Relaxed crystal structures

ZnHf4N3 (P63/mmc), relaxed in PBEsol:
{"group": "P6_3/mmc", "cell": {"a": 3.191, "c": 24.125}, "sites": [["Zn", "2c", "1/3", "2/3", 0.25], ["Hf", "4e", 0, 0, 0.1589], ["Hf", "4f", "1/3", "2/3", 0.0553], ["N", "2a", 0, 0, 0], ["N", "4f", "1/3", "2/3", 0.6076]]}
